Relaxed structures from a DFT study of BHBr2 adsorbed on Mo(110)

They can include metastable forms and reference structures, such as a clean host or a free molecule. Learned potentials proposed many of the starting structures, and made any amorphous part.

A slab (BBr2HMo64), relaxed in rev-vdW-DF2 with the first 32 atoms held:
68
Lattice="10.9074 0 0 -3.6358 10.2836 0 0 0 22.5" pbc="T T F"
Mo 0 0 6
Mo 2.727 0 6
Mo 5.454 0 6
Mo 8.181 0 6
Mo -0.909 2.571 6
Mo 1.818 2.571 6
Mo 4.545 2.571 6
Mo 7.272 2.571 6
Mo -1.818 5.142 6
Mo 0.909 5.142 6
Mo 3.636 5.142 6
Mo 6.363 5.142 6
Mo -2.727 7.713 6
Mo 0 7.713 6
Mo 2.727 7.713 6
Mo 5.454 7.713 6
Mo 0.909 1.285 8.226
Mo 3.636 1.285 8.226
Mo 6.363 1.285 8.226
Mo 9.089 1.285 8.226
Mo 0 3.856 8.226
Mo 2.727 3.856 8.226
Mo 5.454 3.856 8.226
Mo 8.181 3.856 8.226
Mo -0.909 6.427 8.226
Mo 1.818 6.427 8.226
Mo 4.545 6.427 8.226
Mo 7.272 6.427 8.226
Mo -1.818 8.998 8.226
Mo 0.909 8.998 8.226
Mo 3.636 8.998 8.226
Mo 6.363 8.998 8.226
Mo 2.717 0.008 10.47
Mo 5.453 0 10.453
Mo 8.179 0.003 10.468
Mo -0.899 2.557 10.47
Mo 1.808 2.578 10.465
Mo 4.534 2.577 10.47
Mo 7.272 2.571 10.456
Mo -1.816 5.141 10.453
Mo 0.926 5.137 10.47
Mo 3.645 5.145 10.462
Mo 6.366 5.138 10.457
Mo -2.723 7.71 10.457
Mo 0 7.712 10.456
Mo 2.723 7.713 10.468
Mo 5.454 7.713 10.473
Mo 7.271 10.274 10.462
Mo 3.672 1.26 12.578
Mo 6.361 1.28 12.608
Mo 9.063 1.284 12.591
Mo -0.077 3.911 12.623
Mo 5.489 3.853 12.598
Mo 8.158 3.863 12.608
Mo -0.923 6.447 12.608
Mo 4.552 6.434 12.584
Mo 7.276 6.424 12.597
Mo 1.811 6.453 12.591
Mo -1.804 8.966 12.598
Mo 0.914 9.002 12.608
Mo 3.627 9.004 12.602
Mo 6.359 8.989 12.584
Mo 0.927 1.252 12.682
Mo 2.764 3.85 12.682
B 1.134 3.053 14.343
H 0.107 3.782 14.563
Br 0.743 1.255 15.332
Br 2.701 4.015 15.333

A slab (BBr2HMo64), relaxed in rev-vdW-DF2 with the first 32 atoms held:
68
Lattice="10.9074 0 0 -3.6358 10.2836 0 0 0 22.5" pbc="T T F"
Mo 0 0 6
Mo 2.727 0 6
Mo 5.454 0 6
Mo 8.181 0 6
Mo -0.909 2.571 6
Mo 1.818 2.571 6
Mo 4.545 2.571 6
Mo 7.272 2.571 6
Mo -1.818 5.142 6
Mo 0.909 5.142 6
Mo 3.636 5.142 6
Mo 6.363 5.142 6
Mo -2.727 7.713 6
Mo 0 7.713 6
Mo 2.727 7.713 6
Mo 5.454 7.713 6
Mo 0.909 1.285 8.226
Mo 3.636 1.285 8.226
Mo 6.363 1.285 8.226
Mo 9.089 1.285 8.226
Mo 0 3.856 8.226
Mo 2.727 3.856 8.226
Mo 5.454 3.856 8.226
Mo 8.181 3.856 8.226
Mo -0.909 6.427 8.226
Mo 1.818 6.427 8.226
Mo 4.545 6.427 8.226
Mo 7.272 6.427 8.226
Mo -1.818 8.998 8.226
Mo 0.909 8.998 8.226
Mo 3.636 8.998 8.226
Mo 6.363 8.998 8.226
Mo 7.28 2.592 10.431
Mo 0.895 5.135 10.445
Mo -0.008 7.703 10.449
Mo 2.73 0.004 10.461
Mo 5.463 0 10.479
Mo 8.169 0.018 10.466
Mo -0.906 2.572 10.472
Mo 1.826 2.571 10.471
Mo 4.555 2.571 10.464
Mo -1.819 5.147 10.456
Mo 3.626 5.147 10.459
Mo 6.366 5.144 10.453
Mo -2.723 7.713 10.461
Mo 2.733 7.719 10.494
Mo 5.451 7.727 10.472
Mo 7.265 10.28 10.463
Mo 0.91 1.281 12.611
Mo 3.576 1.336 12.629
Mo 6.347 1.316 12.618
Mo 9.09 1.28 12.589
Mo 2.735 3.839 12.593
Mo 5.468 3.828 12.593
Mo 8.179 3.85 12.594
Mo -0.013 3.869 12.587
Mo -0.917 6.428 12.612
Mo 1.782 6.438 12.631
Mo 4.636 6.374 12.647
Mo 7.338 6.427 12.596
Mo -1.805 9.013 12.609
Mo 6.353 9.008 12.601
Mo 0.812 9.066 12.612
Mo 3.688 8.96 12.707
B 3.217 7.072 14.171
H 2.044 6.81 14.573
Br 2.261 10.05 14.714
Br 4.625 6.452 15.467
